Relaxed structures: R-3m Sr2NI(0001) on I-42d CuGaSe2(101)

8 cells of Sr2NI(0001) on 3 of CuGaSe2(101), with [1-100] along [11-1]; the film is strained by −2.0% and −4.5% in the plane and +1.8% along its normal. The learned potential PET-MAD placed the film on the substrate, for up to three pairs of terminations. DFT then relaxed up to 6 Å on each side of the interface, with the rest of the substrate held and the rest of the film rigid, and the same atoms of each slab alone.

The interface (30 Cu, 30 Ga, 24 I, 24 N, 60 Se and 48 Sr atoms), relaxed in r2SCAN+rVV10:
216
Lattice="-2.7971 6.1885 0 -13.9858 -6.1885 0 0 0 64" pbc="T T F"
Se -15.368 -0.883 7.559
Se -9.774 -0.883 7.559
Se -4.179 -0.883 7.559
Se -12.672 -3.274 8.571
Se -9.874 2.914 8.571
Se -4.28 2.914 8.571
Ga -14.379 0.838 8.748
Ga -8.784 0.838 8.748
Ga -3.19 0.838 8.748
Ga -11.201 -1.532 9.344
Ga -5.606 -1.532 9.344
Ga -2.809 4.657 9.344
Se -12.502 0.423 10.123
Se -6.907 0.423 10.123
Se -1.313 0.423 10.123
Cu -13.873 -3.852 10.564
Cu -11.076 2.336 10.564
Cu -5.482 2.336 10.564
Se -15.382 -2.083 11.261
Se -9.787 -2.083 11.261
Se -6.99 4.105 11.261
Cu -14.018 -0.21 11.877
Cu -8.424 -0.21 11.877
Cu -2.829 -0.21 11.877
Se -12.592 -4.522 12.495
Se -9.795 1.666 12.495
Se -4.201 1.666 12.495
Ga -11.189 -2.662 13.136
Ga -8.392 3.527 13.136
Ga -2.797 3.527 13.136
Se -12.609 -0.798 13.76
Se -7.015 -0.798 13.76
Se -4.217 5.39 13.76
Ga -13.986 -5.124 14.384
Ga -11.189 1.065 14.384
Ga -5.594 1.065 14.384
Se -9.79 -3.251 15.027
Se -6.993 2.938 15.027
Se -1.399 2.938 15.027
Cu -13.986 -1.397 15.631
Cu -8.392 -1.397 15.631
Cu -5.594 4.791 15.631
Se -15.363 0.466 16.255
Se -9.768 0.466 16.255
Se -4.174 0.466 16.255
Cu -11.189 -3.859 16.879
Cu -8.392 2.329 16.879
Cu -2.797 2.329 16.879
Se -12.587 -2.006 17.483
Se -6.993 -2.006 17.483
Se -4.196 4.183 17.483
Ga -11.189 -0.133 18.126
Ga -5.594 -0.133 18.126
Ga -2.797 6.055 18.126
Se -12.609 1.73 18.75
Se -7.014 1.73 18.75
Se -1.42 1.73 18.75
Ga -13.986 -2.595 19.374
Ga -8.392 -2.595 19.374
Ga -5.594 3.593 19.374
Se -15.384 -0.722 20.017
Se -9.79 -0.722 20.017
Se -4.196 -0.722 20.017
Cu -13.986 1.131 20.621
Cu -8.392 1.131 20.621
Cu -2.797 1.131 20.621
Se -12.566 -3.194 21.245
Se -9.768 2.994 21.245
Se -4.174 2.994 21.245
Cu -11.189 -1.331 21.869
Cu -5.594 -1.331 21.869
Cu -2.797 4.858 21.869
Se -12.587 0.523 22.473
Se -6.993 0.523 22.473
Se -1.399 0.523 22.473
Ga -13.986 -3.793 23.116
Ga -11.189 2.396 23.116
Ga -5.594 2.396 23.116
Se -15.406 -1.93 23.74
Se -9.812 -1.93 23.74
Se -7.014 4.259 23.74
Ga -13.986 -0.066 24.364
Ga -8.392 -0.066 24.364
Ga -2.797 -0.066 24.364
Se -12.587 -4.382 25.007
Se -9.79 1.806 25.007
Se -4.196 1.806 25.007
Cu -11.189 -2.529 25.612
Cu -8.392 3.66 25.612
Cu -2.797 3.66 25.612
Se -12.566 -0.665 26.235
Se -6.971 -0.665 26.235
Se -4.174 5.523 26.235
Cu -13.944 -5.025 26.889
Cu -11.159 1.173 26.867
Cu -5.593 1.2 26.856
Se -9.773 -3.18 27.447
Se -1.407 2.999 27.446
Se -6.984 3.059 27.457
Ga -13.997 -1.333 28.076
Ga -8.379 -1.315 28.073
Ga -2.853 -1.214 28.082
Se -9.694 0.624 28.681
Se -15.391 0.551 28.773
Se -4.271 0.649 28.77
Ga -11.051 -3.851 29.419
Ga -8.287 2.491 29.432
Ga -2.773 2.494 29.397
Se -12.44 -1.878 29.851
Se -6.904 -1.777 29.93
Se -4.157 4.461 29.921
Cu -11.391 0.285 30.187
Cu -0.263 0.44 30.465
Cu -5.812 0.387 30.575
Cu -8.44 -3.073 31.04
Cu -5.715 3.193 30.96
Cu -13.932 -3.101 31.084
Se -12.825 1.556 31.455
Se -1.82 1.896 31.468
Se -7.4 1.858 31.574
I -4.583 -0.272 33.074
I -2.533 5.561 33.222
I -8.602 -1.328 33.258
I -12.497 -2.845 33.395
Sr -5.821 2.019 35.522
Sr -9.821 -3.233 35.631
Sr -6.238 -1.739 35.56
Sr -2.602 -0.273 35.615
Sr -9.398 0.571 35.695
Sr -2.286 3.627 35.738
Sr -13.213 -4.868 35.792
Sr -12.931 -0.947 35.811
N -7.136 0.327 36.943
N -3.643 1.794 36.914
N -6.761 4.126 36.91
N -10.665 -1.189 37.047
N -10.315 2.652 36.956
N -14.168 -2.777 37.144
N -13.815 1.119 37.063
N -3.301 5.672 37.139
Sr -8.42 -1.483 38.321
Sr -4.915 0.017 38.263
Sr -8.056 2.388 38.277
Sr -4.6 3.855 38.321
Sr -11.932 -3.02 38.413
Sr -11.586 0.885 38.365
Sr -1.461 1.551 38.4
Sr -15.103 -0.729 38.455
I -13.213 -4.883 40.931
I -9.716 -3.336 40.931
I -6.22 -1.789 40.931
I -12.863 -1.015 40.931
I -2.724 -0.242 40.931
I -9.367 0.532 40.931
I -5.87 2.079 40.931
I -2.374 3.626 40.931
Sr -14.142 -2.823 43.513
Sr -10.646 -1.276 43.513
Sr -7.149 0.271 43.513
Sr -13.792 1.045 43.513
Sr -3.653 1.818 43.513
Sr -10.296 2.592 43.513
Sr -6.8 4.139 43.513
Sr -3.303 5.686 43.513
N -11.93 -3.078 44.856
N -8.434 -1.531 44.856
N -15.077 -0.757 44.856
N -4.937 0.016 44.856
N -11.581 0.79 44.856
N -1.441 1.563 44.856
N -8.084 2.337 44.856
N -4.588 3.884 44.856
Sr -13.214 -4.879 46.202
Sr -9.717 -3.332 46.202
Sr -6.221 -1.784 46.202
Sr -12.864 -1.011 46.202
Sr -2.725 -0.237 46.202
Sr -9.368 0.536 46.202
Sr -5.871 2.083 46.202
Sr -2.375 3.631 46.202
I -14.145 -2.82 48.784
I -10.649 -1.273 48.784
I -7.152 0.274 48.784
I -13.796 1.047 48.784
I -3.656 1.821 48.784
I -10.299 2.595 48.784
I -6.803 4.142 48.784
I -3.306 5.689 48.784
Sr -11.931 -3.094 51.335
Sr -8.434 -1.547 51.335
Sr -4.938 0 51.335
Sr -1.441 1.547 51.335
Sr -15.068 -0.794 51.355
Sr -11.571 0.753 51.355
Sr -8.075 2.3 51.355
Sr -4.579 3.847 51.355
N -13.2 -4.924 52.657
N -9.703 -3.377 52.657
N -6.207 -1.83 52.657
N -12.867 -1.018 52.7
N -2.71 -0.283 52.657
N -9.37 0.529 52.7
N -5.874 2.076 52.7
N -2.378 3.623 52.7
Sr -13.813 1.064 54.009
Sr -10.317 2.611 54.009
Sr -6.82 4.158 54.009
Sr -3.324 5.705 54.009
Sr -14.123 -2.89 54.057
Sr -10.626 -1.343 54.057
Sr -7.13 0.204 54.057
Sr -3.633 1.751 54.057
I -11.924 -3.151 56.467
I -8.428 -1.604 56.467
I -4.931 -0.057 56.467
I -1.435 1.49 56.467

The strained slab of R-3m Sr2NI(0001) alone (24 I, 24 N and 48 Sr atoms), relaxed in r2SCAN+rVV10:
96
Lattice="-2.7971 6.1885 0 -13.9858 -6.1885 0 0 0 38.4" pbc="T T F"
I -8.447 -1.452 7.545
I -12.285 -3.031 7.585
I -4.699 0.329 7.589
I -3.215 5.462 7.615
Sr -9.786 -3.251 9.967
Sr -6.22 -1.672 9.968
Sr -9.354 0.535 10.038
Sr -13.234 -4.907 10.066
Sr -12.895 -1.036 10.07
Sr -2.675 -0.23 10.07
Sr -5.81 2.101 10.07
Sr -2.37 3.642 10.133
N -10.305 2.633 11.319
N -14.148 -2.794 11.422
N -10.661 -1.222 11.373
N -7.162 0.327 11.373
N -13.805 1.068 11.354
N -3.655 1.851 11.427
N -6.793 4.171 11.356
N -3.294 5.692 11.544
Sr -11.931 -3.056 12.725
Sr -8.434 -1.504 12.698
Sr -4.935 0.04 12.727
Sr -11.592 0.847 12.682
Sr -8.1 2.392 12.683
Sr -15.073 -0.726 12.777
Sr -1.434 1.576 12.778
Sr -4.595 3.91 12.78
I -13.21 -4.88 15.306
I -9.713 -3.333 15.306
I -6.217 -1.786 15.306
I -12.86 -1.012 15.306
I -2.72 -0.239 15.306
I -9.364 0.535 15.306
I -5.867 2.082 15.306
I -2.371 3.629 15.306
Sr -14.139 -2.82 17.887
Sr -10.642 -1.273 17.887
Sr -7.146 0.274 17.887
Sr -13.789 1.048 17.887
Sr -3.649 1.821 17.887
Sr -10.293 2.595 17.887
Sr -6.796 4.142 17.887
Sr -3.3 5.689 17.887
N -11.927 -3.075 19.231
N -8.431 -1.528 19.231
N -15.074 -0.754 19.231
N -4.934 0.019 19.231
N -11.577 0.793 19.231
N -1.438 1.566 19.231
N -8.081 2.34 19.231
N -4.584 3.887 19.231
Sr -13.21 -4.876 20.577
Sr -9.714 -3.329 20.577
Sr -6.218 -1.781 20.577
Sr -12.861 -1.008 20.577
Sr -2.721 -0.234 20.577
Sr -9.364 0.539 20.577
Sr -5.868 2.086 20.577
Sr -2.372 3.634 20.577
I -14.142 -2.817 23.159
I -10.646 -1.27 23.159
I -7.149 0.277 23.159
I -13.792 1.05 23.159
I -3.653 1.824 23.159
I -10.296 2.597 23.159
I -6.8 4.145 23.159
I -3.303 5.692 23.159
Sr -11.928 -3.091 25.709
Sr -8.431 -1.544 25.709
Sr -15.065 -0.791 25.73
Sr -4.935 0.003 25.709
Sr -11.568 0.756 25.73
Sr -1.438 1.55 25.709
Sr -8.072 2.303 25.73
Sr -4.575 3.85 25.73
N -13.196 -4.921 27.031
N -9.7 -3.374 27.031
N -6.204 -1.827 27.031
N -2.707 -0.28 27.031
N -12.864 -1.015 27.075
N -9.367 0.532 27.075
N -5.871 2.079 27.075
N -2.374 3.626 27.075
Sr -14.119 -2.887 28.431
Sr -10.623 -1.34 28.431
Sr -7.126 0.207 28.431
Sr -13.81 1.067 28.383
Sr -3.63 1.754 28.431
Sr -10.313 2.614 28.383
Sr -6.817 4.161 28.383
Sr -3.321 5.708 28.383
I -11.921 -3.148 30.841
I -8.424 -1.601 30.841
I -4.928 -0.054 30.841
I -1.431 1.493 30.841

The interface (30 Cu, 30 Ga, 24 I, 24 N, 60 Se and 48 Sr atoms), relaxed in r2SCAN+rVV10:
216
Lattice="-2.7971 6.1885 0 -13.9858 -6.1885 0 0 0 64" pbc="T T F"
Se -12.968 1.667 7.359
Se -7.374 1.667 7.359
Se -1.78 1.667 7.359
Cu -14.066 -5.806 8.049
Cu -11.269 0.382 8.049
Cu -5.675 0.382 8.049
Cu -14.308 -3.24 8.644
Cu -8.714 -3.24 8.644
Cu -5.917 2.949 8.644
Se -15.28 -0.962 8.942
Se -9.686 -0.962 8.942
Se -4.092 -0.962 8.942
Ga -13.901 1.01 9.45
Ga -8.307 1.01 9.45
Ga -2.712 1.01 9.45
Se -12.566 -3.348 10.195
Se -9.768 2.841 10.195
Se -4.174 2.84 10.195
Ga -11.184 -1.436 10.792
Ga -5.59 -1.436 10.792
Ga -2.793 4.752 10.792
Se -12.591 0.419 11.43
Se -6.996 0.419 11.43
Se -1.402 0.419 11.43
Cu -13.991 -3.923 12.034
Cu -11.194 2.265 12.034
Cu -5.6 2.265 12.034
Se -15.363 -2.063 12.657
Se -9.768 -2.063 12.657
Se -6.971 4.126 12.657
Cu -13.986 -0.2 13.281
Cu -8.392 -0.199 13.281
Cu -2.797 -0.199 13.281
Se -12.587 -4.535 13.886
Se -9.79 1.654 13.886
Se -4.196 1.654 13.886
Ga -11.189 -2.662 14.529
Ga -8.392 3.527 14.529
Ga -2.797 3.527 14.529
Se -12.609 -0.798 15.152
Se -7.015 -0.798 15.152
Se -4.217 5.39 15.152
Ga -13.986 -5.124 15.776
Ga -11.189 1.065 15.776
Ga -5.594 1.065 15.776
Se -9.79 -3.251 16.419
Se -6.993 2.938 16.419
Se -1.399 2.938 16.419
Cu -13.986 -1.397 17.024
Cu -8.392 -1.397 17.024
Cu -5.594 4.791 17.024
Se -15.363 0.466 17.648
Se -9.768 0.466 17.648
Se -4.174 0.466 17.648
Cu -11.189 -3.859 18.271
Cu -8.392 2.329 18.271
Cu -2.797 2.329 18.271
Se -12.587 -2.006 18.876
Se -6.993 -2.006 18.876
Se -4.196 4.183 18.876
Ga -11.189 -0.133 19.519
Ga -5.594 -0.133 19.519
Ga -2.797 6.055 19.519
Se -12.609 1.73 20.143
Se -7.014 1.73 20.143
Se -1.42 1.73 20.143
Ga -13.986 -2.595 20.766
Ga -8.392 -2.595 20.766
Ga -5.594 3.593 20.766
Se -15.384 -0.722 21.409
Se -9.79 -0.722 21.409
Se -4.196 -0.722 21.409
Cu -13.986 1.131 22.014
Cu -8.392 1.131 22.014
Cu -2.797 1.131 22.014
Se -12.566 -3.194 22.638
Se -9.768 2.994 22.638
Se -4.174 2.994 22.638
Cu -11.189 -1.331 23.262
Cu -5.594 -1.331 23.262
Cu -2.797 4.858 23.262
Se -12.587 0.523 23.866
Se -6.993 0.523 23.866
Se -1.399 0.523 23.866
Ga -13.986 -3.793 24.509
Ga -11.189 2.396 24.509
Ga -5.594 2.396 24.509
Se -15.406 -1.93 25.133
Se -9.812 -1.93 25.133
Se -7.014 4.259 25.133
Ga -13.986 -0.066 25.757
Ga -8.392 -0.066 25.757
Ga -2.797 -0.066 25.757
Se -12.586 -4.376 26.401
Se -9.786 1.806 26.4
Se -4.169 1.813 26.383
Cu -11.178 -2.525 27.032
Cu -8.361 3.641 27.048
Cu -2.783 3.673 27.02
Se -12.593 -0.67 27.629
Se -6.975 -0.686 27.621
Se -4.16 5.541 27.619
Cu -5.472 1.074 28.246
Cu -13.966 -4.984 28.274
Cu -11.143 1.136 28.273
Se -6.788 3.037 28.746
Se -9.749 -3.172 28.843
Se -15.362 -3.101 28.864
Ga -14.02 -1.154 29.549
Ga -8.381 -1.239 29.536
Ga -2.73 -1.171 29.561
Ga -8.707 2.591 30.006
Se -12.749 -5.605 30.224
Se -9.842 0.552 30.187
Se -4.231 0.569 30.206
Ga -11.58 -3.558 30.324
Ga -3.033 2.6 30.522
Se -6.888 -1.929 31.269
Se -12.591 -1.728 31.357
Se -4.242 4.381 31.47
I -1.627 2.16 33.192
I -10.976 -4.606 33.421
I -5.63 0.917 33.473
I -9.461 -0.719 33.569
Sr -3.27 0.507 35.735
Sr -2.836 4.267 35.73
Sr -13.616 -4.23 35.799
Sr -6.842 -1.002 35.819
Sr -13.295 -0.339 35.93
Sr -6.411 2.799 35.895
Sr -10.226 -2.655 35.976
Sr -9.927 1.244 35.976
N -14.648 -2.163 37.104
N -0.984 0.173 37.072
N -4.145 2.562 37.142
N -8.032 -2.868 37.248
N -4.526 -1.297 37.151
N -7.685 1.031 37.249
N -11.516 -4.487 37.328
N -11.184 -0.564 37.326
Sr -15.605 -0.102 38.515
Sr -5.438 0.742 38.515
Sr -1.937 2.247 38.454
Sr -8.606 3.104 38.548
Sr -5.08 4.623 38.463
Sr -12.46 -2.415 38.589
Sr -8.947 -0.805 38.601
Sr -12.111 1.49 38.636
I -13.726 -4.208 41.119
I -10.23 -2.66 41.119
I -6.733 -1.113 41.119
I -13.377 -0.34 41.119
I -3.237 0.434 41.119
I -9.88 1.207 41.119
I -6.384 2.754 41.119
I -2.887 4.301 41.119
Sr -11.508 -4.468 43.7
Sr -8.012 -2.921 43.7
Sr -14.655 -2.147 43.7
Sr -4.516 -1.374 43.7
Sr -11.159 -0.6 43.7
Sr -1.019 0.173 43.7
Sr -7.662 0.947 43.7
Sr -4.166 2.494 43.7
N -12.443 -2.402 45.044
N -8.947 -0.855 45.044
N -15.59 -0.082 45.044
N -5.45 0.692 45.044
N -12.094 1.465 45.044
N -1.954 2.239 45.044
N -8.597 3.013 45.044
N -5.101 4.56 45.044
Sr -13.727 -4.203 46.39
Sr -10.231 -2.656 46.39
Sr -6.734 -1.109 46.39
Sr -13.377 -0.335 46.39
Sr -3.238 0.438 46.39
Sr -9.881 1.212 46.39
Sr -6.385 2.759 46.39
Sr -2.888 4.306 46.39
I -11.512 -4.465 48.972
I -8.015 -2.918 48.972
I -14.659 -2.145 48.972
I -4.519 -1.371 48.972
I -11.162 -0.598 48.972
I -1.022 0.176 48.972
I -7.666 0.949 48.972
I -4.169 2.497 48.972
Sr -12.444 -2.418 51.522
Sr -8.947 -0.871 51.522
Sr -15.581 -0.118 51.543
Sr -5.451 0.676 51.522
Sr -12.085 1.429 51.543
Sr -1.955 2.223 51.522
Sr -8.588 2.976 51.543
Sr -5.092 4.523 51.543
N -13.713 -4.249 52.845
N -10.216 -2.702 52.845
N -6.72 -1.155 52.845
N -3.224 0.393 52.845
N -13.38 -0.342 52.888
N -9.884 1.205 52.888
N -6.387 2.752 52.888
N -2.891 4.299 52.888
Sr -11.529 -4.449 54.197
Sr -8.033 -2.902 54.197
Sr -14.636 -2.215 54.245
Sr -4.536 -1.355 54.197
Sr -11.139 -0.668 54.245
Sr -1.04 0.192 54.197
Sr -7.643 0.879 54.245
Sr -4.146 2.426 54.245
I -12.437 -2.476 56.655
I -8.941 -0.928 56.655
I -5.444 0.619 56.655
I -1.948 2.166 56.655
